Relaxed structures from a DFT study of Ru(C2H5)(CO)2 adsorbed on Ru(10-11)

They can include metastable forms and reference structures, such as a clean host or a free molecule. Learned potentials proposed many of the starting structures, and made any amorphous part.

A slab (C4H5O2Ru57), relaxed in rev-vdW-DF2 with the first 28 atoms held:
68
Lattice="9.7555 0 0 -4.8777 9.4871 0 0 0 25" pbc="T T F"
Ru 3.493 0 6
Ru 8.371 1.355 6
Ru 3.493 2.711 6
Ru -1.385 4.066 6
Ru 3.493 5.421 6
Ru -1.385 6.777 6
Ru 3.493 8.132 6
Ru 0.866 0 6.343
Ru 5.743 1.355 6.343
Ru 0.866 2.711 6.343
Ru 5.744 4.066 6.343
Ru 0.866 5.421 6.343
Ru 5.744 6.777 6.343
Ru 0.866 8.132 6.343
Ru 7.241 0 8.058
Ru 2.363 1.355 8.058
Ru 7.241 2.711 8.058
Ru 2.363 4.066 8.058
Ru -2.515 5.421 8.058
Ru 2.363 6.777 8.058
Ru -2.515 8.132 8.058
Ru 4.614 0 8.401
Ru -0.264 1.355 8.401
Ru 4.614 2.711 8.401
Ru -0.264 4.066 8.401
Ru 4.614 5.421 8.401
Ru -0.264 6.777 8.401
Ru 4.614 8.132 8.401
Ru 6.095 1.364 10.143
Ru 1.227 2.725 10.129
Ru 6.102 4.071 10.145
Ru 6.103 6.777 10.127
Ru 1.229 8.132 10.143
Ru 1.221 0.003 10.166
Ru 1.231 5.426 10.162
Ru 8.359 0.001 10.482
Ru 3.471 1.367 10.471
Ru 8.346 2.72 10.474
Ru 3.478 4.071 10.5
Ru -1.39 5.427 10.499
Ru 3.475 6.78 10.493
Ru -1.405 8.127 10.465
Ru 4.994 2.704 12.148
Ru 0.125 9.486 12.125
Ru 0.116 1.357 12.173
Ru 0.136 4.072 12.198
Ru 5.055 5.421 12.151
Ru 0.128 6.793 12.196
Ru 5.001 8.145 12.182
Ru 7.19 1.353 12.412
Ru 2.369 2.718 12.411
Ru 2.339 8.175 12.42
Ru 2.385 0.006 12.465
Ru 7.22 3.959 12.486
Ru 2.46 5.435 12.476
Ru -2.522 6.839 12.467
C 0.655 0.048 13.739
C 0.593 5.416 13.813
Ru -1.381 5.421 14.08
O 1.605 5.425 14.547
O 0.559 0.017 14.927
H 5.251 4.617 15.312
H 5.324 6.396 15.358
C -2.535 5.417 15.764
C 5.706 5.477 15.826
H -2.128 4.497 16.238
H -2.062 6.301 16.249
H 5.353 5.466 16.873

A slab (C4H5O2Ru57), relaxed in rev-vdW-DF2 with the first 28 atoms held:
68
Lattice="9.7555 0 0 -4.8777 9.4871 0 0 0 25" pbc="T T F"
Ru 3.493 0 6
Ru 8.371 1.355 6
Ru 3.493 2.711 6
Ru -1.385 4.066 6
Ru 3.493 5.421 6
Ru -1.385 6.777 6
Ru 3.493 8.132 6
Ru 0.866 0 6.343
Ru 5.743 1.355 6.343
Ru 0.866 2.711 6.343
Ru 5.744 4.066 6.343
Ru 0.866 5.421 6.343
Ru 5.744 6.777 6.343
Ru 0.866 8.132 6.343
Ru 7.241 0 8.058
Ru 2.363 1.355 8.058
Ru 7.241 2.711 8.058
Ru 2.363 4.066 8.058
Ru -2.515 5.421 8.058
Ru 2.363 6.777 8.058
Ru -2.515 8.132 8.058
Ru 4.614 0 8.401
Ru -0.264 1.355 8.401
Ru 4.614 2.711 8.401
Ru -0.264 4.066 8.401
Ru 4.614 5.421 8.401
Ru -0.264 6.777 8.401
Ru 4.614 8.132 8.401
Ru 1.216 0.013 10.147
Ru 6.108 1.365 10.137
Ru 1.235 2.721 10.141
Ru 6.104 6.784 10.131
Ru 1.212 8.134 10.139
Ru 6.095 4.073 10.172
Ru 1.225 5.426 10.154
Ru 8.35 0.005 10.485
Ru 3.477 1.378 10.486
Ru 8.354 2.719 10.485
Ru 3.473 4.087 10.523
Ru -1.405 5.423 10.486
Ru 3.48 6.776 10.504
Ru -1.407 8.149 10.475
Ru 0.139 1.356 12.141
Ru 0.158 4.062 12.136
Ru 0.097 6.803 12.13
Ru 5.01 8.14 12.147
Ru 0.128 9.485 12.133
Ru 5.05 2.711 12.214
Ru 5.011 5.431 12.188
Ru 7.255 1.304 12.416
Ru -2.545 6.809 12.409
Ru 2.33 8.161 12.404
Ru -2.535 9.478 12.42
Ru 2.343 2.626 12.479
Ru 7.34 4.09 12.485
Ru 2.342 5.499 12.529
C 5.651 3.591 14.003
Ru 3.713 3.955 14.199
H 1.82 6.203 14.241
O 6.734 3.724 14.588
C 2.264 5.332 14.872
C 3.279 2.549 15.389
H 1.405 4.892 15.387
H 3.675 6.886 15.498
H 4.356 5.271 15.63
C 3.376 5.86 15.754
O 3.053 1.659 16.095
H 3.151 5.761 16.824

A slab (C4H5O2Ru57), relaxed in rev-vdW-DF2 with the first 28 atoms held:
68
Lattice="9.7555 0 0 -4.8777 9.4871 0 0 0 25" pbc="T T F"
Ru 3.493 0 6
Ru 8.371 1.355 6
Ru 3.493 2.711 6
Ru -1.385 4.066 6
Ru 3.493 5.421 6
Ru -1.385 6.777 6
Ru 3.493 8.132 6
Ru 0.866 0 6.343
Ru 5.743 1.355 6.343
Ru 0.866 2.711 6.343
Ru 5.744 4.066 6.343
Ru 0.866 5.421 6.343
Ru 5.744 6.777 6.343
Ru 0.866 8.132 6.343
Ru 7.241 0 8.058
Ru 2.363 1.355 8.058
Ru 7.241 2.711 8.058
Ru 2.363 4.066 8.058
Ru -2.515 5.421 8.058
Ru 2.363 6.777 8.058
Ru -2.515 8.132 8.058
Ru 4.614 0 8.401
Ru -0.264 1.355 8.401
Ru 4.614 2.711 8.401
Ru -0.264 4.066 8.401
Ru 4.614 5.421 8.401
Ru -0.264 6.777 8.401
Ru 4.614 8.132 8.401
Ru 6.096 1.364 10.142
Ru 1.222 2.726 10.129
Ru 6.098 4.074 10.143
Ru 6.109 6.777 10.129
Ru 1.235 8.137 10.137
Ru 1.222 0.003 10.168
Ru 1.23 5.426 10.164
Ru 8.365 -0.001 10.482
Ru 3.468 1.367 10.469
Ru 8.349 2.723 10.48
Ru 3.47 4.071 10.496
Ru -1.386 5.425 10.504
Ru 3.477 6.781 10.494
Ru -1.402 8.124 10.467
Ru 4.98 2.706 12.148
Ru 5.057 5.417 12.145
Ru 0.124 9.486 12.12
Ru 0.111 1.349 12.182
Ru 0.105 4.102 12.225
Ru 0.152 6.811 12.188
Ru 5.014 8.138 12.183
Ru 7.187 1.349 12.411
Ru 2.349 2.727 12.407
Ru 2.349 8.182 12.418
Ru 2.387 0.008 12.465
Ru 7.199 3.931 12.473
Ru 2.464 5.43 12.479
Ru -2.512 6.814 12.466
C 0.671 0.05 13.743
C 0.628 5.495 13.838
Ru -1.336 5.418 14.094
O 1.659 5.482 14.548
O 0.587 0.002 14.933
H 6.07 5.241 15.493
H -1.085 6.752 15.561
C -2.616 5.14 15.694
H 7.378 4.181 16.172
C -1.922 6.351 16.259
H -2.576 7.227 16.358
H -1.366 6.154 17.185

A slab (C4H5O2Ru57), relaxed in rev-vdW-DF2 with the first 28 atoms held:
68
Lattice="9.7555 0 0 -4.8777 9.4871 0 0 0 25" pbc="T T F"
Ru 3.493 0 6
Ru 8.371 1.355 6
Ru 3.493 2.711 6
Ru -1.385 4.066 6
Ru 3.493 5.421 6
Ru -1.385 6.777 6
Ru 3.493 8.132 6
Ru 0.866 0 6.343
Ru 5.743 1.355 6.343
Ru 0.866 2.711 6.343
Ru 5.744 4.066 6.343
Ru 0.866 5.421 6.343
Ru 5.744 6.777 6.343
Ru 0.866 8.132 6.343
Ru 7.241 0 8.058
Ru 2.363 1.355 8.058
Ru 7.241 2.711 8.058
Ru 2.363 4.066 8.058
Ru -2.515 5.421 8.058
Ru 2.363 6.777 8.058
Ru -2.515 8.132 8.058
Ru 4.614 0 8.401
Ru -0.264 1.355 8.401
Ru 4.614 2.711 8.401
Ru -0.264 4.066 8.401
Ru 4.614 5.421 8.401
Ru -0.264 6.777 8.401
Ru 4.614 8.132 8.401
Ru 1.215 0.011 10.147
Ru 6.111 1.366 10.135
Ru 1.237 2.72 10.145
Ru 6.103 6.78 10.134
Ru 1.212 8.136 10.139
Ru 6.098 4.073 10.168
Ru 1.224 5.428 10.157
Ru 8.352 0.007 10.486
Ru 3.474 1.373 10.478
Ru -1.396 2.72 10.49
Ru 3.472 4.087 10.518
Ru -1.403 5.421 10.487
Ru 3.477 6.781 10.501
Ru -1.409 8.148 10.473
Ru 5.006 0.004 12.128
Ru 0.147 1.354 12.144
Ru 0.157 4.064 12.147
Ru 0.087 6.81 12.13
Ru 5.01 8.137 12.148
Ru 5.051 2.699 12.195
Ru 4.997 5.421 12.191
Ru 7.258 1.306 12.417
Ru -2.547 6.807 12.41
Ru 2.328 8.167 12.404
Ru -2.534 9.473 12.42
Ru 2.356 2.627 12.487
Ru 7.329 4.091 12.483
Ru 2.34 5.517 12.529
C 5.597 3.62 13.979
Ru 3.655 3.946 14.177
H 1.863 6.212 14.186
O 6.667 3.762 14.585
H 0.293 4.195 14.89
C 2.183 5.291 14.866
C 3.339 2.647 15.516
C 0.906 4.83 15.555
H 2.858 5.839 15.559
H 0.276 5.683 15.861
O 3.152 1.817 16.301
H 1.142 4.239 16.452

A slab (C4H5O2Ru57), relaxed in rev-vdW-DF2 with the first 28 atoms held:
68
Lattice="9.7555 0 0 -4.8777 9.4871 0 0 0 25" pbc="T T F"
Ru 3.493 0 6
Ru 8.371 1.355 6
Ru 3.493 2.711 6
Ru -1.385 4.066 6
Ru 3.493 5.421 6
Ru -1.385 6.777 6
Ru 3.493 8.132 6
Ru 0.866 0 6.343
Ru 5.743 1.355 6.343
Ru 0.866 2.711 6.343
Ru 5.744 4.066 6.343
Ru 0.866 5.421 6.343
Ru 5.744 6.777 6.343
Ru 0.866 8.132 6.343
Ru 7.241 0 8.058
Ru 2.363 1.355 8.058
Ru 7.241 2.711 8.058
Ru 2.363 4.066 8.058
Ru -2.515 5.421 8.058
Ru 2.363 6.777 8.058
Ru -2.515 8.132 8.058
Ru 4.614 0 8.401
Ru -0.264 1.355 8.401
Ru 4.614 2.711 8.401
Ru -0.264 4.066 8.401
Ru 4.614 5.421 8.401
Ru -0.264 6.777 8.401
Ru 4.614 8.132 8.401
Ru 1.213 0.01 10.145
Ru 6.11 1.368 10.135
Ru 6.097 4.07 10.148
Ru 6.109 6.774 10.136
Ru 1.213 8.133 10.142
Ru 1.235 2.716 10.162
Ru 1.235 5.426 10.159
Ru 8.346 0.009 10.473
Ru 3.496 1.357 10.462
Ru -1.386 2.736 10.51
Ru 3.48 4.072 10.487
Ru -1.383 5.405 10.514
Ru 3.49 6.78 10.46
Ru -1.41 8.13 10.476
Ru 4.999 0.014 12.134
Ru 0.106 1.321 12.141
Ru 0.109 6.813 12.144
Ru 5 8.129 12.132
Ru 5.002 2.684 12.204
Ru 0.142 4.066 12.235
Ru 5.008 5.453 12.221
Ru 7.228 1.316 12.417
Ru -2.526 6.833 12.419
Ru 2.326 8.156 12.406
Ru -2.551 9.477 12.413
Ru 2.361 2.558 12.483
Ru 7.293 4.064 12.468
Ru 2.367 5.575 12.486
C 1.589 4.075 13.92
C 5.652 4.159 13.944
Ru 3.667 4.099 14.005
O 0.479 4.068 14.472
O 6.715 4.126 14.584
C 3.708 4.244 16.087
H 2.876 2.217 16.197
H 4.66 2.273 16.201
H 2.794 4.761 16.41
H 4.596 4.81 16.402
C 3.751 2.791 16.54
H 3.747 2.746 17.645

A slab (C4H5O2Ru57), relaxed in rev-vdW-DF2 with the first 28 atoms held:
68
Lattice="9.7555 0 0 -4.8777 9.4871 0 0 0 25" pbc="T T F"
Ru 3.493 0 6
Ru 8.371 1.355 6
Ru 3.493 2.711 6
Ru -1.385 4.066 6
Ru 3.493 5.421 6
Ru -1.385 6.777 6
Ru 3.493 8.132 6
Ru 0.866 0 6.343
Ru 5.743 1.355 6.343
Ru 0.866 2.711 6.343
Ru 5.744 4.066 6.343
Ru 0.866 5.421 6.343
Ru 5.744 6.777 6.343
Ru 0.866 8.132 6.343
Ru 7.241 0 8.058
Ru 2.363 1.355 8.058
Ru 7.241 2.711 8.058
Ru 2.363 4.066 8.058
Ru -2.515 5.421 8.058
Ru 2.363 6.777 8.058
Ru -2.515 8.132 8.058
Ru 4.614 0 8.401
Ru -0.264 1.355 8.401
Ru 4.614 2.711 8.401
Ru -0.264 4.066 8.401
Ru 4.614 5.421 8.401
Ru -0.264 6.777 8.401
Ru 4.614 8.132 8.401
Ru 1.215 0.009 10.149
Ru 6.103 1.368 10.137
Ru 1.234 5.436 10.141
Ru 6.099 6.777 10.141
Ru 1.214 8.133 10.146
Ru 1.238 2.705 10.162
Ru 6.101 4.069 10.168
Ru 3.502 1.337 10.447
Ru 8.345 0.007 10.478
Ru 8.351 2.719 10.485
Ru 3.483 4.072 10.492
Ru -1.391 5.414 10.501
Ru 3.474 6.777 10.475
Ru -1.411 8.129 10.491
Ru 5.005 0.009 12.138
Ru 0.099 1.324 12.146
Ru 0.129 6.808 12.149
Ru 5.013 8.139 12.134
Ru 4.96 2.685 12.191
Ru 0.164 4.076 12.183
Ru 5.013 5.443 12.237
Ru 7.22 1.333 12.412
Ru -2.511 6.823 12.422
Ru 2.338 8.159 12.412
Ru -2.543 9.486 12.421
Ru 2.357 2.596 12.499
Ru 7.312 4.041 12.472
Ru 2.396 5.555 12.481
C 1.249 3.795 13.793
C 5.615 4.377 13.926
Ru 3.703 4.163 14.171
O 6.68 4.262 14.565
O 1.564 4.016 14.965
H 3.855 2.453 15.316
C 4.1 4.467 16.198
C 4.11 2.968 16.314
H 5.043 4.974 16.413
H 5.101 2.561 16.551
H 3.236 4.975 16.639
H 3.333 2.573 16.982
